Relaxed structures from a DFT study of Fe on Al's site at the inversion domain boundary of the type IDB* on (10-10) in AlN (P63mc)

They can include metastable forms and reference structures, such as a clean host or a free molecule. Learned potentials proposed many of the starting structures, and made any amorphous part.

A guest at one site (Al167FeN168, net moment 5 μB), relaxed in r2SCAN:
336
Lattice="9.3213 0 0 0 9.9579 0 0 0 37.7299" pbc="T T T"
N -0.001 3.042 0.865
N 3.11 3.044 0.862
N 6.21 3.044 0.862
Al -0.001 4.948 0.866
Al 3.11 4.941 0.864
Al 6.21 4.941 0.864
N -0.001 7.956 0.865
N 3.107 8.018 0.865
N 6.213 8.018 0.865
Fe -0.001 9.924 0.865
Al 3.115 9.917 0.863
Al 6.205 9.917 0.863
N 4.66 0.549 1.763
N 1.606 0.573 1.797
N 7.714 0.573 1.797
Al 4.66 2.448 1.762
Al 1.558 2.465 1.766
Al 7.762 2.465 1.766
N 1.558 5.522 1.767
N 4.66 5.531 1.765
N 7.762 5.522 1.767
Al 1.562 7.42 1.768
Al 4.66 7.43 1.764
Al 7.758 7.42 1.768
N 1.553 3.044 3.564
N 4.66 3.039 3.557
N 7.767 3.044 3.564
Al 1.554 4.942 3.564
Al 4.66 4.941 3.56
Al 7.766 4.942 3.564
N 1.554 8.018 3.56
N 4.66 8.02 3.558
N 7.766 8.018 3.56
Al 1.558 9.919 3.574
Al 4.66 9.922 3.561
Al 7.762 9.919 3.574
N 3.111 0.55 4.467
N 6.209 0.55 4.467
N -0.001 0.55 4.459
Al -0.001 2.448 4.452
Al 3.107 2.447 4.452
Al 6.213 2.447 4.452
N -0.001 5.531 4.457
N 3.108 5.53 4.458
N 6.212 5.53 4.458
Al -0.001 7.427 4.451
Al 3.108 7.427 4.453
Al 6.212 7.427 4.453
N -0.001 3.047 6.249
N 3.107 3.047 6.249
N 6.213 3.047 6.249
N -0.001 8.027 6.247
N 3.107 8.026 6.249
N 6.213 8.026 6.249
Al -0.001 4.937 6.258
Al 3.107 4.937 6.258
Al 6.213 4.937 6.258
Al -0.001 9.917 6.261
Al 3.108 9.916 6.264
Al 6.212 9.916 6.264
N 1.553 0.541 7.124
N 4.66 0.541 7.128
N 7.767 0.541 7.124
Al 1.553 2.462 7.117
Al 4.66 2.462 7.118
Al 7.767 2.462 7.117
N 1.553 5.52 7.122
N 4.66 5.52 7.123
N 7.767 5.52 7.122
Al 1.553 7.441 7.116
Al 4.66 7.44 7.118
Al 7.767 7.441 7.116
Al 1.553 0.641 9.004
Al 4.66 0.641 9.006
Al 7.767 0.641 9.004
N 1.553 2.561 8.997
N 4.66 2.562 8.999
N 7.767 2.561 8.997
Al 1.553 5.619 9.002
Al 4.66 5.619 9.003
Al 7.767 5.619 9.002
N 1.553 7.54 8.997
N 4.66 7.54 8.998
N 7.767 7.54 8.997
N -0.001 0.055 9.872
N 3.106 0.055 9.873
N 6.214 0.055 9.873
Al -0.001 3.144 9.861
Al 3.106 3.144 9.862
Al 6.214 3.144 9.862
N -0.001 5.034 9.871
N 3.106 5.034 9.871
N 6.214 5.034 9.871
Al -0.001 8.123 9.861
Al 3.106 8.123 9.861
Al 6.214 8.123 9.861
Al -0.001 0.655 11.668
Al 3.106 0.655 11.668
Al 6.214 0.655 11.668
N -0.001 2.552 11.662
N 3.106 2.552 11.662
N 6.214 2.552 11.662
Al -0.001 5.634 11.667
Al 3.106 5.634 11.667
Al 6.214 5.634 11.667
N -0.001 7.531 11.661
N 3.106 7.531 11.662
N 6.214 7.531 11.662
N 1.553 0.062 12.559
N 4.66 0.062 12.558
N 7.767 0.062 12.559
Al 1.553 3.14 12.557
Al 4.66 3.14 12.557
Al 7.767 3.14 12.557
N 1.553 5.041 12.558
N 4.66 5.041 12.558
N 7.767 5.041 12.558
Al 1.553 8.119 12.556
Al 4.66 8.119 12.556
Al 7.767 8.119 12.556
Al 1.553 0.652 14.353
Al 4.66 0.652 14.353
Al 7.767 0.652 14.353
N 1.553 2.552 14.352
N 4.66 2.552 14.352
N 7.767 2.552 14.352
Al 1.553 5.631 14.352
Al 4.66 5.631 14.352
Al 7.767 5.631 14.352
N 1.553 7.531 14.352
N 4.66 7.531 14.351
N 7.767 7.531 14.352
N -0.001 0.062 15.248
N 3.106 0.062 15.248
N 6.214 0.062 15.248
Al -0.001 3.141 15.248
Al 3.106 3.141 15.248
Al 6.214 3.141 15.248
N -0.001 5.041 15.248
N 3.106 5.041 15.248
N 6.214 5.041 15.248
Al -0.001 8.12 15.248
Al 3.106 8.12 15.247
Al 6.214 8.12 15.247
Al -0.001 0.652 17.041
Al 3.106 0.652 17.041
Al 6.214 0.652 17.041
N -0.001 2.552 17.041
N 3.106 2.552 17.041
N 6.214 2.552 17.041
Al -0.001 5.631 17.041
Al 3.106 5.631 17.041
Al 6.214 5.631 17.041
N -0.001 7.531 17.041
N 3.106 7.531 17.041
N 6.214 7.531 17.041
N 1.553 0.062 17.938
N 4.66 0.062 17.938
N 7.767 0.062 17.938
Al 1.553 3.141 17.937
Al 4.66 3.141 17.937
Al 7.767 3.141 17.937
N 1.553 5.041 17.937
N 4.66 5.041 17.937
N 7.767 5.041 17.937
Al 1.553 8.12 17.937
Al 4.66 8.12 17.937
Al 7.767 8.12 17.937
Al 1.553 0.652 19.731
Al 4.66 0.652 19.731
Al 7.767 0.652 19.731
N 1.553 2.552 19.731
N 4.66 2.552 19.731
N 7.767 2.552 19.731
Al 1.553 5.631 19.731
Al 4.66 5.631 19.731
Al 7.767 5.631 19.731
N 1.553 7.531 19.731
N 4.66 7.531 19.731
N 7.767 7.531 19.731
N -0.001 0.062 20.627
N 3.106 0.062 20.627
N 6.214 0.062 20.627
Al -0.001 3.142 20.626
Al 3.106 3.142 20.626
Al 6.214 3.142 20.626
N -0.001 5.041 20.627
N 3.106 5.041 20.627
N 6.214 5.041 20.627
Al -0.001 8.121 20.626
Al 3.106 8.121 20.626
Al 6.214 8.121 20.626
Al -0.001 0.65 22.422
Al 3.106 0.65 22.422
Al 6.214 0.65 22.422
N -0.001 2.552 22.421
N 3.106 2.552 22.421
N 6.214 2.552 22.421
Al -0.001 5.629 22.422
Al 3.106 5.629 22.422
Al 6.214 5.629 22.422
N -0.001 7.53 22.42
N 3.106 7.53 22.421
N 6.214 7.53 22.421
N 1.553 0.062 23.317
N 4.66 0.062 23.317
N 7.767 0.062 23.317
Al 1.553 3.144 23.311
Al 4.66 3.144 23.311
Al 7.767 3.144 23.311
N 1.553 5.041 23.317
N 4.66 5.041 23.317
N 7.767 5.041 23.317
Al 1.553 8.123 23.311
Al 4.66 8.123 23.311
Al 7.767 8.123 23.311
Al 1.553 0.654 25.117
Al 4.66 0.654 25.117
Al 7.767 0.654 25.117
N 1.553 2.544 25.107
N 4.66 2.544 25.107
N 7.767 2.544 25.107
Al 1.553 5.633 25.117
Al 4.66 5.633 25.117
Al 7.767 5.633 25.117
N 1.553 7.523 25.107
N 4.66 7.523 25.107
N 7.767 7.523 25.107
N -0.001 0.071 25.981
N 3.106 0.071 25.98
N 6.214 0.071 25.98
Al -0.001 3.13 25.976
Al 3.106 3.13 25.975
Al 6.214 3.13 25.975
N -0.001 5.05 25.981
N 3.106 5.05 25.981
N 6.214 5.05 25.981
Al -0.001 8.109 25.975
Al 3.106 8.109 25.975
Al 6.214 8.109 25.975
N -0.001 3.031 27.856
N 3.106 3.031 27.855
N 6.214 3.031 27.855
Al -0.001 4.952 27.861
Al 3.106 4.952 27.861
Al 6.214 4.952 27.861
N -0.001 8.01 27.855
N 3.106 8.01 27.855
N 6.214 8.01 27.855
Al -0.001 9.931 27.861
Al 3.106 9.931 27.86
Al 6.214 9.931 27.86
N 1.553 0.558 28.729
N 4.66 0.558 28.727
N 7.767 0.558 28.729
Al 1.553 2.448 28.719
Al 4.66 2.448 28.719
Al 7.767 2.448 28.719
N 1.553 5.537 28.73
N 4.66 5.537 28.729
N 7.767 5.537 28.73
Al 1.553 7.427 28.719
Al 4.66 7.427 28.718
Al 7.767 7.427 28.719
N 1.553 3.04 30.52
N 4.66 3.04 30.519
N 7.767 3.04 30.52
Al 1.553 4.937 30.526
Al 4.66 4.937 30.525
Al 7.767 4.937 30.526
N 1.553 8.019 30.52
N 4.66 8.019 30.519
N 7.767 8.019 30.52
Al 1.553 9.917 30.524
Al 4.66 9.916 30.522
Al 7.767 9.917 30.524
N -0.001 0.551 31.415
N 3.108 0.551 31.413
N 6.212 0.551 31.413
Al -0.001 2.452 31.415
Al 3.107 2.452 31.414
Al 6.213 2.452 31.414
N -0.001 5.53 31.417
N 3.107 5.53 31.416
N 6.213 5.53 31.416
Al -0.001 7.431 31.415
Al 3.107 7.431 31.414
Al 6.213 7.431 31.414
N -0.001 3.04 33.211
N 3.107 3.041 33.209
N 6.213 3.041 33.209
Al -0.001 4.94 33.212
Al 3.107 4.94 33.211
Al 6.213 4.94 33.211
N -0.001 8.02 33.21
N 3.108 8.019 33.209
N 6.212 8.019 33.209
Al -0.001 9.92 33.21
Al 3.109 9.918 33.206
Al 6.211 9.918 33.206
N 1.558 0.55 34.098
N 4.66 0.551 34.106
N 7.762 0.55 34.098
Al 1.554 2.45 34.106
Al 4.66 2.452 34.106
Al 7.766 2.45 34.106
N 1.554 5.531 34.106
N 4.66 5.53 34.108
N 7.766 5.531 34.106
Al 1.554 7.43 34.104
Al 4.66 7.43 34.107
Al 7.766 7.43 34.104
N 1.557 3.044 35.899
N 4.66 3.04 35.901
N 7.762 3.044 35.899
Al 1.556 4.941 35.9
Al 4.66 4.94 35.902
Al 7.764 4.941 35.9
N 1.554 8.018 35.9
N 4.66 8.02 35.902
N 7.766 8.018 35.9
Al 1.561 9.918 35.89
Al 4.66 9.92 35.9
Al 7.759 9.918 35.89
N -0.001 0.573 36.734
N 3.107 0.55 36.799
N 6.213 0.55 36.799
Al -0.001 2.465 36.794
Al 3.107 2.452 36.799
Al 6.213 2.452 36.799
N -0.001 5.522 36.794
N 3.107 5.531 36.8
N 6.213 5.531 36.8
Al -0.001 7.421 36.788
Al 3.107 7.43 36.799
Al 6.213 7.43 36.799

A guest at one site (Al167FeN168, net moment 5 μB), relaxed in r2SCAN:
336
Lattice="9.3213 0 0 0 9.9579 0 0 0 37.7299" pbc="T T T"
N 0 3.041 0.859
N 3.107 3.041 0.859
N 6.214 3.041 0.855
Al -0.001 4.941 0.861
Al 3.107 4.941 0.861
Al 6.214 4.941 0.86
N 0 8.02 0.862
N 3.107 8.02 0.862
N 6.214 8.02 0.86
Al 0 9.92 0.862
Al 3.107 9.92 0.862
Al 6.214 9.919 0.861
N 1.553 0.552 1.759
N 4.661 0.551 1.757
N 7.767 0.551 1.757
Al 1.553 2.452 1.755
Al 4.663 2.451 1.751
Al 7.765 2.451 1.751
N 1.553 5.531 1.757
N 4.661 5.531 1.757
N 7.767 5.531 1.757
Al 1.553 7.43 1.757
Al 4.661 7.43 1.757
Al 7.767 7.43 1.757
N 1.553 3.042 3.55
N 4.665 3.041 3.541
N 7.763 3.041 3.541
Al 1.553 4.944 3.553
Al 4.661 4.941 3.552
Al 7.767 4.941 3.552
N 1.553 8.022 3.552
N 4.662 8.021 3.552
N 7.766 8.021 3.552
Al 1.553 9.922 3.555
Al 4.662 9.922 3.553
Al 7.766 9.922 3.553
Al 3.112 2.447 4.431
Al 9.315 2.447 4.431
Al 6.214 2.451 4.444
N -0.001 5.535 4.444
N 3.107 5.535 4.444
Al 3.108 7.43 4.441
Al 6.214 7.427 4.445
Al 9.32 7.43 4.441
N -0.001 0.55 4.451
N 3.107 0.55 4.451
N 6.214 0.553 4.452
N 6.214 5.529 4.451
N 6.214 3.047 6.243
N 3.166 3.068 6.206
N 9.261 3.068 6.206
Al 3.114 4.95 6.246
Al 9.314 4.95 6.246
N 3.111 8.023 6.239
N 6.214 8.029 6.241
N 9.317 8.023 6.24
Al 6.214 4.937 6.253
Al 3.115 9.913 6.251
Al 6.214 9.917 6.252
Al 9.313 9.913 6.251
N 1.553 0.484 7.138
N 4.662 0.54 7.121
N 7.766 0.54 7.121
Fe 1.553 2.493 7.116
Al 4.671 2.46 7.116
Al 7.757 2.46 7.116
N 1.553 5.521 7.114
N 4.664 5.526 7.12
N 7.764 5.526 7.12
Al 4.663 7.443 7.114
Al 7.765 7.443 7.114
Al 1.553 7.45 7.113
Al 1.553 0.63 9.013
Al 4.66 0.637 9.003
Al 7.768 0.637 9.003
N 4.662 2.558 8.998
N 7.766 2.558 8.998
Al 1.553 5.616 8.997
Al 4.661 5.62 8.999
Al 7.766 5.62 8.999
N 1.553 7.536 8.996
N 4.661 7.54 8.995
N 7.767 7.54 8.995
N 1.553 2.542 9.066
N 3.11 0.05 9.876
N 6.214 0.054 9.872
N 9.318 0.05 9.876
Al 3.119 3.143 9.878
Al 6.214 3.142 9.863
Al 9.308 3.143 9.878
N 3.108 5.032 9.87
N 6.214 5.033 9.87
N 9.32 5.032 9.87
Al 3.107 8.119 9.861
Al 6.214 8.122 9.861
Al 9.32 8.119 9.861
Al 3.108 0.653 11.671
Al 6.214 0.653 11.669
Al 9.319 0.653 11.671
N 3.113 2.55 11.675
N 6.214 2.551 11.665
N 9.315 2.55 11.675
Al 0 5.632 11.668
Al 3.107 5.632 11.668
Al 6.214 5.633 11.667
N 0 7.529 11.662
N 3.107 7.529 11.662
N 6.214 7.529 11.662
N 1.553 0.061 12.56
N 4.661 0.06 12.561
N 7.766 0.06 12.561
Al 1.553 3.138 12.561
Al 4.664 3.139 12.565
Al 7.764 3.139 12.565
N 1.553 5.039 12.559
N 4.661 5.04 12.56
N 7.767 5.04 12.56
Al 1.553 8.117 12.557
Al 4.661 8.117 12.558
Al 7.767 8.117 12.558
Al 1.553 0.651 14.355
Al 4.661 0.65 14.356
Al 7.767 0.65 14.356
N 1.553 2.55 14.356
N 4.662 2.55 14.358
N 7.766 2.55 14.358
Al 1.553 5.629 14.354
Al 4.661 5.63 14.354
Al 7.767 5.63 14.354
N 1.553 7.529 14.353
N 4.66 7.529 14.353
N 7.767 7.529 14.353
N 0 5.04 15.25
N 3.107 5.04 15.25
Al 0 8.119 15.249
Al 3.107 8.119 15.249
Al 6.214 8.119 15.25
N 0 0.061 15.25
N 3.107 0.061 15.25
N 6.214 0.06 15.251
Al 0 3.14 15.251
Al 3.107 3.14 15.251
Al 6.214 3.14 15.254
N 6.214 5.04 15.25
Al 0 0.651 17.044
Al 3.107 0.651 17.044
Al 6.214 0.65 17.045
N 0 2.55 17.045
N 3.107 2.55 17.045
N 6.214 2.55 17.046
Al 0 5.63 17.043
Al 3.107 5.63 17.043
Al 6.214 5.63 17.044
N 0 7.529 17.043
N 3.107 7.529 17.043
N 6.214 7.529 17.044
N 1.553 0.061 17.94
N 4.66 0.061 17.94
N 7.768 0.061 17.94
Al 1.553 3.14 17.94
Al 4.66 3.14 17.941
Al 7.768 3.14 17.941
N 1.553 5.04 17.94
N 4.66 5.04 17.94
N 7.768 5.04 17.94
Al 1.553 8.119 17.939
Al 4.66 8.119 17.94
Al 7.768 8.119 17.94
Al 1.553 0.651 19.734
Al 4.66 0.651 19.734
Al 7.768 0.651 19.734
N 1.553 2.551 19.734
N 4.66 2.551 19.734
N 7.768 2.551 19.734
Al 1.553 5.63 19.733
Al 4.66 5.63 19.734
Al 7.768 5.63 19.734
N 1.553 7.53 19.733
N 4.66 7.53 19.733
N 7.768 7.53 19.733
N 0 0.061 20.63
N 3.107 0.061 20.63
N 6.214 0.061 20.63
Al 0 3.141 20.629
Al 3.107 3.141 20.629
Al 6.214 3.141 20.629
N 0 5.04 20.629
N 3.107 5.04 20.629
N 6.214 5.04 20.629
Al 0 8.12 20.629
Al 3.107 8.12 20.629
Al 6.214 8.12 20.629
Al 0 0.65 22.425
Al 3.107 0.65 22.425
Al 6.214 0.65 22.425
N 0 2.551 22.423
N 3.107 2.551 22.423
N 6.214 2.551 22.423
Al 0 5.629 22.425
Al 3.107 5.629 22.425
Al 6.214 5.629 22.425
N 0 7.53 22.423
N 3.107 7.53 22.423
N 6.214 7.53 22.423
N 1.553 0.062 23.319
N 4.66 0.062 23.319
N 7.768 0.062 23.319
Al 1.553 3.143 23.314
Al 4.66 3.143 23.314
Al 7.768 3.143 23.314
N 1.553 5.041 23.319
N 4.66 5.041 23.319
N 7.768 5.041 23.319
Al 1.553 8.122 23.314
Al 4.66 8.122 23.314
Al 7.768 8.122 23.314
Al 1.553 0.654 25.12
Al 4.66 0.654 25.119
Al 7.768 0.654 25.119
N 1.553 2.544 25.11
N 4.66 2.544 25.11
N 7.768 2.544 25.11
Al 1.553 5.633 25.119
Al 4.66 5.633 25.119
Al 7.768 5.633 25.119
N 1.553 7.523 25.109
N 4.66 7.523 25.109
N 7.768 7.523 25.109
N 0 0.071 25.983
N 3.107 0.071 25.983
N 6.214 0.071 25.983
Al 0 3.129 25.978
Al 3.107 3.129 25.978
Al 6.214 3.129 25.978
N 0 5.05 25.983
N 3.107 5.05 25.983
N 6.214 5.05 25.983
Al 0 8.108 25.978
Al 3.107 8.108 25.978
Al 6.214 8.108 25.978
N 0 3.031 27.857
N 3.107 3.031 27.857
N 6.214 3.031 27.857
Al 0 4.951 27.863
Al 3.107 4.951 27.863
Al 6.214 4.951 27.863
N 0 8.01 27.857
N 3.107 8.01 27.857
N 6.214 8.01 27.858
Al 0 9.93 27.863
Al 3.107 9.93 27.863
Al 6.214 9.93 27.863
N 1.553 0.558 28.731
N 4.66 0.558 28.731
N 7.768 0.558 28.731
Al 1.553 2.448 28.721
Al 4.66 2.448 28.721
Al 7.768 2.448 28.721
N 1.553 5.537 28.731
N 4.66 5.537 28.731
N 7.768 5.537 28.731
Al 1.553 7.427 28.721
Al 4.66 7.427 28.721
Al 7.768 7.427 28.721
N 1.553 3.04 30.521
N 4.66 3.04 30.521
N 7.768 3.04 30.521
Al 1.553 4.937 30.527
Al 4.66 4.937 30.527
Al 7.768 4.937 30.527
N 1.553 8.019 30.521
N 4.66 8.019 30.521
N 7.768 8.019 30.521
Al 1.553 9.916 30.527
Al 4.66 9.916 30.527
Al 7.768 9.916 30.527
N 0 0.551 31.418
N 3.107 0.551 31.418
N 6.214 0.551 31.418
Al 0 2.452 31.416
Al 3.107 2.452 31.416
Al 6.214 2.452 31.416
N 0 5.53 31.417
N 3.107 5.53 31.417
N 6.214 5.53 31.417
Al 0 7.431 31.416
Al 3.107 7.431 31.416
Al 6.214 7.431 31.416
N 0 3.041 33.21
N 3.107 3.041 33.21
N 6.214 3.041 33.211
Al 0 4.94 33.212
Al 3.107 4.94 33.212
Al 6.214 4.94 33.212
N 0 8.02 33.211
N 3.107 8.02 33.211
N 6.214 8.02 33.211
Al 0 9.919 33.212
Al 3.107 9.919 33.212
Al 6.214 9.919 33.212
N 1.553 0.551 34.107
N 4.66 0.551 34.107
N 7.768 0.551 34.107
Al 1.553 2.451 34.106
Al 4.66 2.451 34.106
Al 7.768 2.451 34.106
N 1.553 5.53 34.107
N 4.66 5.53 34.107
N 7.768 5.53 34.107
Al 1.553 7.43 34.107
Al 4.66 7.43 34.107
Al 7.768 7.43 34.107
N 1.553 3.041 35.9
N 4.66 3.041 35.899
N 7.768 3.041 35.899
Al 1.553 4.941 35.901
Al 4.66 4.941 35.9
Al 7.768 4.941 35.9
N 1.553 8.02 35.901
N 4.66 8.02 35.901
N 7.768 8.02 35.901
Al 1.553 9.92 35.901
Al 4.66 9.92 35.901
Al 7.768 9.92 35.901
N 0 0.551 36.798
N 3.107 0.551 36.798
N 6.214 0.551 36.797
Al 0 2.451 36.796
Al 3.107 2.451 36.796
Al 6.214 2.451 36.794
N 0 5.531 36.797
N 3.107 5.531 36.797
N 6.214 5.531 36.796
Al 0 7.43 36.798
Al 3.107 7.43 36.798
Al 6.214 7.43 36.797

A guest at one site (Al167FeN168, net moment 5 μB), relaxed in r2SCAN:
336
Lattice="9.3213 0 0 0 9.9579 0 0 0 37.7299" pbc="T T T"
N 0 3.037 0.862
N 3.107 3.038 0.86
N 6.213 3.038 0.86
Al 0 4.937 0.862
Al 3.107 4.938 0.861
Al 6.213 4.938 0.861
N 0 8.017 0.86
N 3.108 8.016 0.859
N 6.213 8.016 0.859
Al 0 9.918 0.859
Al 3.109 9.916 0.856
Al 6.211 9.916 0.856
N 1.559 0.547 1.748
N 7.762 0.547 1.748
N 4.66 0.548 1.756
Al 1.554 2.447 1.756
Al 4.66 2.448 1.757
Al 7.766 2.447 1.756
N 1.554 5.528 1.757
N 4.66 5.527 1.759
N 7.767 5.528 1.757
Al 1.554 7.427 1.754
Al 4.66 7.426 1.757
Al 7.767 7.427 1.754
N 1.554 8.015 3.549
N 7.767 8.015 3.549
Al 1.561 9.916 3.542
Al 7.76 9.916 3.542
N 1.558 3.041 3.55
N 4.66 3.037 3.552
N 7.763 3.041 3.55
Al 1.556 4.939 3.552
Al 4.66 4.938 3.555
Al 7.764 4.939 3.552
N 4.66 8.017 3.552
Al 4.66 9.918 3.551
N 3.107 0.547 4.449
N 6.213 0.547 4.449
N 0 0.571 4.383
Al 3.107 2.445 4.445
Al 6.213 2.445 4.445
Al 0 2.459 4.439
N 0 5.518 4.445
Al 0 7.414 4.433
Al 3.107 7.424 4.444
Al 6.214 7.424 4.444
N 3.107 5.527 4.451
N 6.213 5.527 4.451
N 0 3.044 6.244
N 3.11 3.047 6.241
N 6.211 3.047 6.241
N 0 7.958 6.239
N 3.107 8.021 6.241
N 6.213 8.021 6.241
Al 3.116 9.91 6.248
Al 6.204 9.91 6.249
Al 0 4.941 6.254
Al 3.11 4.934 6.253
Al 6.21 4.935 6.253
Fe -0.001 9.92 6.252
N 4.66 0.537 7.119
Al 1.558 2.473 7.119
Al 4.66 2.457 7.112
Al 7.763 2.473 7.12
N 1.558 5.507 7.125
N 4.66 5.52 7.121
N 7.762 5.507 7.125
Al 1.561 7.428 7.116
Al 4.66 7.439 7.113
Al 7.759 7.428 7.116
N 1.606 0.557 7.15
N 7.715 0.557 7.151
Al 4.66 0.638 9.001
Al 1.559 0.651 9.02
Al 7.761 0.651 9.02
N 1.552 2.571 9.003
N 4.66 2.56 8.994
N 7.769 2.571 9.003
Al 1.554 5.616 9.005
Al 4.66 5.621 9.002
Al 7.766 5.616 9.005
N 1.555 7.538 8.994
N 4.66 7.542 8.994
N 7.766 7.538 8.994
N 0 0.059 9.874
N 3.11 0.056 9.881
N 6.21 0.056 9.881
Al 3.11 3.146 9.863
Al 6.211 3.146 9.863
Al 0 3.15 9.868
N 0 5.038 9.875
N 3.109 5.036 9.874
N 6.211 5.036 9.874
Al 0 8.125 9.857
Al 3.107 8.124 9.861
Al 6.214 8.124 9.861
Al 0 0.656 11.672
Al 3.109 0.656 11.674
Al 6.211 0.656 11.674
N 0 2.554 11.666
N 3.108 2.554 11.664
N 6.213 2.554 11.664
Al 0 5.638 11.669
Al 3.107 5.635 11.669
Al 6.213 5.635 11.669
N 0 7.535 11.66
N 3.107 7.532 11.662
N 6.214 7.532 11.662
N 1.554 0.064 12.562
N 4.66 0.063 12.565
N 7.767 0.064 12.562
Al 1.554 3.142 12.559
Al 4.66 3.142 12.56
Al 7.767 3.142 12.559
N 1.553 5.043 12.56
N 4.66 5.043 12.561
N 7.767 5.043 12.56
Al 1.553 8.121 12.557
Al 4.66 8.12 12.559
Al 7.767 8.121 12.557
Al 1.553 0.654 14.356
Al 4.66 0.654 14.358
Al 7.767 0.654 14.356
N 1.553 2.553 14.354
N 4.66 2.553 14.355
N 7.767 2.553 14.354
Al 1.553 5.633 14.354
Al 4.66 5.633 14.355
Al 7.767 5.633 14.354
N 1.553 7.532 14.353
N 4.66 7.532 14.354
N 7.767 7.532 14.353
Al 0 3.143 15.25
N 0 5.043 15.25
Al 0 8.122 15.249
Al 3.107 8.121 15.25
Al 6.214 8.121 15.25
N 0 0.064 15.251
N 3.106 0.063 15.251
N 6.214 0.063 15.251
Al 3.107 3.143 15.25
Al 6.214 3.143 15.251
N 3.107 5.043 15.25
N 6.214 5.043 15.25
Al 0 0.653 17.044
Al 3.107 0.653 17.045
Al 6.214 0.653 17.045
N 0 2.553 17.044
N 3.107 2.553 17.044
N 6.214 2.553 17.044
Al 0 5.632 17.044
Al 3.107 5.632 17.044
Al 6.214 5.632 17.044
N 0 7.532 17.043
N 3.107 7.532 17.043
N 6.214 7.532 17.043
N 1.553 0.063 17.94
N 4.66 0.063 17.94
N 7.768 0.063 17.94
Al 1.553 3.142 17.94
Al 4.66 3.142 17.94
Al 7.767 3.142 17.94
N 1.553 5.042 17.94
N 4.66 5.042 17.94
N 7.768 5.042 17.94
Al 1.553 8.121 17.94
Al 4.66 8.121 17.94
Al 7.767 8.121 17.94
Al 1.553 0.652 19.734
Al 4.66 0.652 19.734
Al 7.767 0.652 19.734
N 1.553 2.552 19.733
N 4.66 2.552 19.733
N 7.767 2.552 19.733
Al 1.553 5.631 19.733
Al 4.66 5.631 19.733
Al 7.767 5.631 19.733
N 1.553 7.531 19.733
N 4.66 7.531 19.733
N 7.767 7.531 19.733
N 0 0.063 20.629
N 3.107 0.063 20.629
N 6.214 0.063 20.629
Al 0 3.142 20.629
Al 3.107 3.142 20.629
Al 6.214 3.142 20.629
N 0 5.042 20.629
N 3.107 5.042 20.629
N 6.214 5.042 20.629
Al 0 8.121 20.629
Al 3.107 8.121 20.629
Al 6.214 8.121 20.629
Al 0 0.651 22.424
Al 3.107 0.651 22.424
Al 6.214 0.651 22.424
N 0 2.552 22.423
N 3.107 2.552 22.423
N 6.214 2.552 22.423
Al 0 5.63 22.424
Al 3.107 5.63 22.424
Al 6.214 5.63 22.424
N 0 7.531 22.423
N 3.107 7.531 22.423
N 6.214 7.531 22.423
N 1.553 0.062 23.319
N 4.66 0.062 23.319
N 7.767 0.062 23.319
Al 1.553 3.144 23.314
Al 4.66 3.144 23.313
Al 7.767 3.144 23.313
N 1.553 5.041 23.319
N 4.66 5.041 23.319
N 7.767 5.041 23.319
Al 1.553 8.123 23.313
Al 4.66 8.123 23.313
Al 7.767 8.123 23.313
Al 1.553 0.654 25.119
Al 4.66 0.654 25.119
Al 7.767 0.654 25.119
N 1.553 2.544 25.109
N 4.66 2.544 25.109
N 7.767 2.544 25.109
Al 1.553 5.633 25.119
Al 4.66 5.633 25.119
Al 7.767 5.633 25.119
N 1.553 7.523 25.109
N 4.66 7.523 25.109
N 7.767 7.523 25.109
N 0 0.071 25.983
N 3.107 0.071 25.983
N 6.214 0.071 25.983
Al 0 3.129 25.977
Al 3.107 3.129 25.977
Al 6.214 3.129 25.977
N 0 5.05 25.983
N 3.107 5.05 25.983
N 6.214 5.05 25.983
Al 0 8.108 25.977
Al 3.107 8.108 25.977
Al 6.214 8.108 25.977
N 0 3.03 27.857
N 3.107 3.03 27.857
N 6.214 3.03 27.857
Al 0 4.951 27.863
Al 3.107 4.951 27.863
Al 6.214 4.951 27.863
N 0 8.009 27.857
N 3.107 8.009 27.857
N 6.214 8.009 27.857
Al 0 9.93 27.863
Al 3.107 9.93 27.863
Al 6.214 9.93 27.863
N 1.553 0.557 28.73
N 4.66 0.557 28.73
N 7.767 0.557 28.73
Al 1.553 2.447 28.721
Al 4.66 2.447 28.721
Al 7.767 2.447 28.721
N 1.553 5.536 28.731
N 4.66 5.536 28.731
N 7.767 5.536 28.731
Al 1.553 7.426 28.721
Al 4.66 7.426 28.721
Al 7.767 7.426 28.721
N 1.553 3.039 30.521
N 4.66 3.039 30.521
N 7.767 3.039 30.521
Al 1.553 4.936 30.526
Al 4.66 4.936 30.526
Al 7.767 4.936 30.526
N 1.553 8.018 30.521
N 4.66 8.018 30.521
N 7.767 8.018 30.521
Al 1.553 9.915 30.526
Al 4.66 9.915 30.526
Al 7.767 9.915 30.526
N 0 0.55 31.417
N 3.107 0.55 31.417
N 6.214 0.55 31.417
Al 0 2.451 31.416
Al 3.107 2.451 31.415
Al 6.214 2.451 31.415
N 0 5.529 31.417
N 3.107 5.529 31.417
N 6.214 5.529 31.417
Al 0 7.43 31.416
Al 3.107 7.43 31.415
Al 6.214 7.43 31.415
N 0 3.039 33.211
N 3.107 3.039 33.21
N 6.214 3.039 33.21
Al 0 4.938 33.212
Al 3.107 4.938 33.211
Al 6.214 4.938 33.211
N 0 8.018 33.211
N 3.107 8.018 33.21
N 6.214 8.018 33.21
Al 0 9.917 33.211
Al 3.106 9.917 33.21
Al 6.214 9.917 33.21
N 1.553 0.549 34.106
N 4.66 0.549 34.105
N 7.767 0.549 34.106
Al 1.553 2.449 34.107
Al 4.66 2.449 34.106
Al 7.767 2.449 34.107
N 1.553 5.528 34.107
N 4.66 5.528 34.107
N 7.767 5.528 34.107
Al 1.553 7.428 34.106
Al 4.66 7.428 34.106
Al 7.767 7.428 34.106
N 1.553 3.038 35.901
N 4.66 3.038 35.9
N 7.767 3.038 35.901
Al 1.553 4.938 35.901
Al 4.66 4.938 35.9
Al 7.767 4.938 35.901
N 1.553 8.017 35.9
N 4.66 8.017 35.899
N 7.767 8.017 35.9
Al 1.553 9.917 35.899
Al 4.66 9.917 35.897
Al 7.767 9.917 35.9
N 0 0.549 36.795
N 3.108 0.549 36.793
N 6.213 0.549 36.793
Al 0 2.448 36.797
Al 3.107 2.449 36.796
Al 6.213 2.449 36.796
N 0 5.527 36.798
N 3.107 5.527 36.797
N 6.214 5.527 36.797
Al 0 7.427 36.796
Al 3.107 7.427 36.796
Al 6.213 7.427 36.796
